Relaxed structures: P4/mmm Ca3BN3(110) on Cmc21 Zn2PN3(100)

2 cells of Ca3BN3(110) on 3 of Zn2PN3(100), with [1-10] along [001]; the film is strained by +0.7% and −1.8% in the plane and +0.5% along its normal. The learned potential PET-MAD placed the film on the substrate, for up to three pairs of terminations. DFT then relaxed up to 6 Å on each side of the interface, with the rest of the substrate held and the rest of the film rigid, and the same atoms of each slab alone.

The interface (18 B, 54 Ca, 126 N, 24 P and 48 Zn atoms), relaxed in r2SCAN+rVV10:
270
Lattice="4.9199 0 0 0 16.3134 0 0 0 53.76" pbc="T T F"
N 1.987 1.644 7.334
N 4.447 3.795 7.335
N 1.987 7.081 7.334
N 4.447 9.233 7.335
N 1.987 12.519 7.334
N 4.447 14.67 7.335
Zn 0.092 1.952 7.421
Zn 2.554 3.486 7.423
Zn 0.092 7.389 7.421
Zn 2.554 8.924 7.423
Zn 0.092 12.827 7.421
Zn 2.554 14.362 7.423
N 4.109 0.652 8.704
P 2.394 0.882 8.685
P 4.854 4.558 8.685
N 1.65 4.788 8.705
N 4.109 6.09 8.704
P 2.394 6.32 8.685
P 4.854 9.996 8.685
N 1.65 10.226 8.705
N 4.109 11.527 8.704
P 2.394 11.757 8.685
P 4.854 15.434 8.685
N 1.65 15.664 8.705
N 1.997 1.648 10.063
N 4.457 3.79 10.062
N 1.997 7.086 10.063
N 4.457 9.228 10.062
N 1.997 12.524 10.063
N 4.457 14.666 10.062
Zn 0.005 1.855 10.286
Zn 2.465 3.583 10.286
Zn 0.005 7.293 10.286
Zn 2.465 9.021 10.286
Zn 0.005 12.73 10.286
Zn 2.465 14.459 10.286
Zn 2.457 0.866 11.835
Zn 4.915 4.571 11.836
Zn 2.457 6.304 11.835
Zn 4.915 10.009 11.836
Zn 2.457 11.742 11.835
Zn 4.915 15.446 11.836
N 4.45 1.066 12.04
N 1.99 4.371 12.04
N 4.45 6.504 12.04
N 1.99 9.809 12.04
N 4.45 11.942 12.04
N 1.99 15.247 12.04
P 4.857 1.851 13.383
N 1.639 2.075 13.383
N 4.099 3.363 13.383
P 2.397 3.587 13.383
P 4.857 7.289 13.383
N 1.639 7.513 13.383
N 4.099 8.8 13.383
P 2.397 9.025 13.383
P 4.857 12.727 13.383
N 1.639 12.951 13.383
N 4.099 14.238 13.383
P 2.397 14.462 13.383
N 4.45 1.066 14.727
N 1.99 4.371 14.727
N 4.45 6.504 14.727
N 1.99 9.809 14.727
N 4.45 11.942 14.727
N 1.99 15.247 14.727
Zn 2.459 0.865 14.917
Zn 4.919 4.572 14.917
Zn 2.459 6.303 14.917
Zn 4.919 10.01 14.917
Zn 2.459 11.741 14.917
Zn 4.919 15.448 14.917
Zn 4.919 1.853 16.504
Zn 2.459 3.584 16.504
Zn 4.919 7.291 16.504
Zn 2.459 9.022 16.504
Zn 4.919 12.729 16.504
Zn 2.459 14.46 16.504
N 1.99 1.652 16.694
N 4.45 3.785 16.694
N 1.99 7.09 16.694
N 4.45 9.223 16.694
N 1.99 12.528 16.694
N 4.45 14.661 16.694
N 4.099 0.644 18.038
P 2.397 0.868 18.038
P 4.857 4.57 18.038
N 1.639 4.794 18.038
N 4.099 6.081 18.038
P 2.397 6.306 18.038
P 4.857 10.008 18.038
N 1.639 10.232 18.038
N 4.099 11.519 18.038
P 2.397 11.744 18.038
P 4.857 15.445 18.038
N 1.639 15.67 18.038
N 1.993 1.656 19.383
N 4.441 3.784 19.383
N 1.965 7.09 19.382
N 4.428 9.217 19.378
N 2.004 12.53 19.388
N 4.473 14.661 19.389
Zn 0.005 1.861 19.573
Zn 2.45 3.591 19.582
Zn 4.893 7.282 19.578
Zn 2.437 9.013 19.576
Zn 0.015 12.734 19.558
Zn 2.486 14.46 19.561
Zn 2.504 0.872 21.14
Zn 4.869 10.001 21.14
Zn 2.495 11.736 21.144
Zn 4.866 4.567 21.168
Zn 2.364 6.302 21.182
Zn 0.086 15.46 21.152
N 4.487 1.064 21.345
N 1.946 4.365 21.347
N 4.357 6.505 21.329
N 1.93 9.814 21.342
N 4.501 11.952 21.339
N 2.078 15.24 21.337
P 4.909 1.803 22.719
N 1.688 2.049 22.688
N 4.053 3.327 22.718
P 2.33 3.597 22.721
P 4.683 7.257 22.72
N 1.48 7.518 22.719
N 3.964 8.801 22.711
P 2.256 9.026 22.715
P 0.041 12.735 22.678
N 1.759 12.965 22.728
N 4.254 14.259 22.687
P 2.546 14.508 22.698
N 1.807 4.355 24.044
N 4.183 6.484 24.026
N 4.566 11.975 24.038
N 2.239 15.29 24.047
N 4.655 0.996 24.067
Zn 4.679 4.571 24.141
N 1.848 9.834 24.056
Zn 4.776 10.016 24.108
Zn 2.599 11.703 24.109
Zn 2.694 0.901 24.153
Zn 2.095 6.376 24.341
Zn 0.253 15.301 24.322
B 3.479 2.741 26.224
Ca 0.502 12.644 26.199
Ca 0.516 0.98 26.312
N 2.849 1.555 26.32
N 4.072 3.946 26.268
N 1.604 6.716 26.301
Ca 1.536 9.005 26.255
N 4.08 9.628 26.311
N 0.387 14.949 26.333
Ca 2.942 14.862 26.333
Ca 1.519 4.404 26.359
Ca 4.034 6.793 26.365
B 3.471 10.824 26.385
N 2.863 12.021 26.403
Ca 3.214 0.884 28.807
N 0.731 1.371 28.841
B 0.998 2.689 28.847
Ca 3.71 4.498 28.823
Ca 1.279 6.775 28.827
N 3.751 6.777 28.808
Ca 3.71 9.057 28.833
N 1.274 9.516 28.822
B 1.005 10.838 28.807
N 0.73 12.157 28.828
Ca 3.221 12.642 28.832
Ca 0.728 14.917 28.803
N 3.165 14.924 28.79
N 1.262 4.01 28.865
Ca 1.001 0.871 31.33
N 3.459 1.349 31.33
B 3.462 2.693 31.332
N 3.466 4.036 31.333
Ca 1.004 4.513 31.333
N 1.002 6.771 31.332
Ca 3.462 6.771 31.332
Ca 1.001 9.028 31.33
N 3.459 9.506 31.33
B 3.462 10.849 31.332
N 3.466 12.193 31.333
Ca 1.004 12.67 31.333
N 1.002 14.928 31.332
Ca 3.462 14.927 31.332
Ca 3.461 0.871 33.85
N 0.999 1.349 33.849
Ca 3.461 9.028 33.85
N 0.999 9.506 33.849
B 1.002 2.693 33.851
N 1.005 4.036 33.853
Ca 3.464 4.513 33.852
Ca 1.002 6.771 33.851
N 3.462 6.771 33.851
B 1.002 10.849 33.851
N 1.005 12.193 33.853
Ca 3.464 12.67 33.852
Ca 1.002 14.927 33.851
N 3.462 14.928 33.851
Ca 1.001 0.871 36.369
N 3.459 1.349 36.369
B 3.462 2.693 36.371
N 3.466 4.036 36.372
Ca 1.004 4.513 36.372
N 1.002 6.771 36.371
Ca 3.462 6.771 36.371
Ca 1.001 9.028 36.369
N 3.459 9.506 36.369
B 3.462 10.849 36.371
N 3.466 12.193 36.372
Ca 1.004 12.67 36.372
N 1.002 14.928 36.371
Ca 3.462 14.927 36.371
Ca 3.461 0.871 38.889
N 0.999 1.349 38.889
B 1.002 2.693 38.89
N 1.005 4.036 38.892
Ca 3.464 4.513 38.892
Ca 1.002 6.771 38.89
N 3.462 6.771 38.891
Ca 3.461 9.028 38.889
N 0.999 9.506 38.889
B 1.002 10.849 38.89
N 1.005 12.193 38.892
Ca 3.464 12.67 38.892
Ca 1.002 14.927 38.89
N 3.462 14.928 38.891
Ca 1.001 0.871 41.408
N 3.459 1.349 41.408
B 3.462 2.693 41.41
N 3.466 4.036 41.411
Ca 1.004 4.513 41.411
N 1.002 6.771 41.41
Ca 3.462 6.771 41.41
Ca 1.001 9.028 41.408
N 3.459 9.506 41.408
B 3.462 10.849 41.41
N 3.466 12.193 41.411
Ca 1.004 12.67 41.411
N 1.002 14.928 41.41
Ca 3.462 14.927 41.41
Ca 3.461 0.899 43.925
N 0.999 1.351 43.914
B 1.003 2.695 43.921
N 1.005 4.039 43.913
Ca 3.464 4.486 43.926
Ca 1.002 6.769 43.883
N 3.462 6.77 43.914
Ca 3.461 9.056 43.925
N 0.999 9.507 43.914
B 1.003 10.851 43.921
N 1.005 12.196 43.913
Ca 3.464 12.643 43.926
Ca 1.002 14.926 43.883
N 3.462 14.927 43.914
N 1 6.767 46.339
Ca 3.464 6.772 46.309
N 1 14.924 46.339
Ca 3.464 14.928 46.309
Ca 1.003 0.824 46.449
N 3.457 1.335 46.39
B 3.462 2.686 46.435
N 3.465 4.036 46.384
Ca 1.003 8.98 46.449
N 3.457 9.492 46.39
B 3.462 10.843 46.435
N 3.465 12.193 46.384
Ca 1.004 4.559 46.45
Ca 1.004 12.716 46.45

The strained slab of P4/mmm Ca3BN3(110) alone (18 B, 54 Ca and 54 N atoms), relaxed in r2SCAN+rVV10:
126
Lattice="4.9199 0 0 0 16.3134 0 0 0 33.6" pbc="T T F"
Ca 0.997 0.82 6.727
B 3.458 2.681 6.749
Ca 0.998 4.548 6.731
Ca 0.997 8.976 6.727
B 3.458 10.838 6.749
Ca 0.998 12.705 6.731
N 3.456 1.328 6.793
N 3.459 4.033 6.8
N 0.998 6.762 6.831
N 3.456 9.485 6.793
N 3.458 12.19 6.8
N 0.997 14.919 6.831
Ca 3.458 6.766 6.859
Ca 3.457 14.922 6.859
Ca 3.456 0.89 9.247
N 0.996 1.342 9.246
B 0.998 2.689 9.243
Ca 3.458 4.487 9.25
N 3.457 6.767 9.242
Ca 3.456 9.046 9.247
N 0.996 9.498 9.246
B 0.998 10.845 9.242
Ca 3.458 12.643 9.25
N 3.457 14.923 9.242
N 0.999 4.036 9.252
Ca 0.998 6.766 9.287
N 0.999 12.193 9.252
Ca 0.997 14.922 9.287
Ca 0.996 0.87 11.76
N 3.454 1.347 11.76
B 3.457 2.691 11.762
N 3.461 4.034 11.764
Ca 0.999 4.512 11.763
N 0.998 6.769 11.762
Ca 3.457 6.769 11.762
Ca 0.996 9.026 11.76
N 3.454 9.504 11.76
B 3.457 10.848 11.762
N 3.461 12.191 11.764
Ca 0.999 12.668 11.763
N 0.998 14.926 11.762
Ca 3.457 14.926 11.762
Ca 3.456 0.87 14.28
N 0.994 1.347 14.28
B 0.997 2.691 14.281
N 1.001 4.034 14.283
Ca 3.459 4.512 14.283
Ca 0.997 6.769 14.281
N 3.457 6.769 14.282
Ca 3.456 9.026 14.28
N 0.994 9.504 14.28
B 0.997 10.848 14.281
N 1.001 12.191 14.283
Ca 3.459 12.668 14.283
Ca 0.997 14.926 14.281
N 3.457 14.926 14.282
Ca 0.996 0.87 16.799
N 3.454 1.347 16.799
B 3.457 2.691 16.801
N 3.461 4.034 16.802
Ca 0.999 4.512 16.802
N 0.998 6.769 16.801
Ca 3.457 6.769 16.801
Ca 0.996 9.026 16.799
N 3.454 9.504 16.799
B 3.457 10.848 16.801
N 3.461 12.191 16.802
Ca 0.999 12.668 16.802
N 0.998 14.926 16.801
Ca 3.457 14.926 16.801
Ca 3.456 0.87 19.319
N 0.994 1.347 19.319
B 0.997 2.691 19.32
N 1.001 4.034 19.322
Ca 3.459 4.512 19.322
Ca 0.997 6.769 19.32
N 3.457 6.769 19.321
Ca 3.456 9.026 19.319
N 0.994 9.504 19.319
B 0.997 10.848 19.32
N 1.001 12.191 19.322
Ca 3.459 12.668 19.322
Ca 0.997 14.926 19.32
N 3.457 14.926 19.321
Ca 0.996 0.87 21.838
N 3.454 1.347 21.838
B 3.457 2.691 21.84
N 3.461 4.034 21.842
Ca 0.999 4.512 21.841
N 0.998 6.769 21.84
Ca 3.457 6.769 21.84
Ca 0.996 9.026 21.838
N 3.454 9.504 21.838
B 3.457 10.848 21.84
N 3.461 12.191 21.842
Ca 0.999 12.668 21.841
N 0.998 14.926 21.84
Ca 3.457 14.926 21.84
N 0.994 1.349 24.344
N 1 4.037 24.343
Ca 0.998 6.768 24.313
N 3.458 6.769 24.344
N 0.994 9.505 24.344
N 1 12.194 24.343
Ca 0.998 14.924 24.313
N 3.458 14.925 24.344
Ca 3.456 0.897 24.355
B 0.998 2.693 24.352
Ca 3.46 4.484 24.356
Ca 3.456 9.054 24.355
B 0.998 10.85 24.352
Ca 3.46 12.641 24.356
Ca 3.459 6.77 26.74
Ca 3.459 14.927 26.74
N 3.452 1.333 26.82
N 3.461 4.034 26.815
N 0.995 6.766 26.77
N 3.452 9.49 26.82
N 3.461 12.191 26.815
N 0.995 14.922 26.77
Ca 0.998 0.822 26.879
B 3.457 2.684 26.866
Ca 0.999 4.557 26.881
Ca 0.998 8.979 26.879
B 3.457 10.841 26.866
Ca 0.999 12.714 26.881
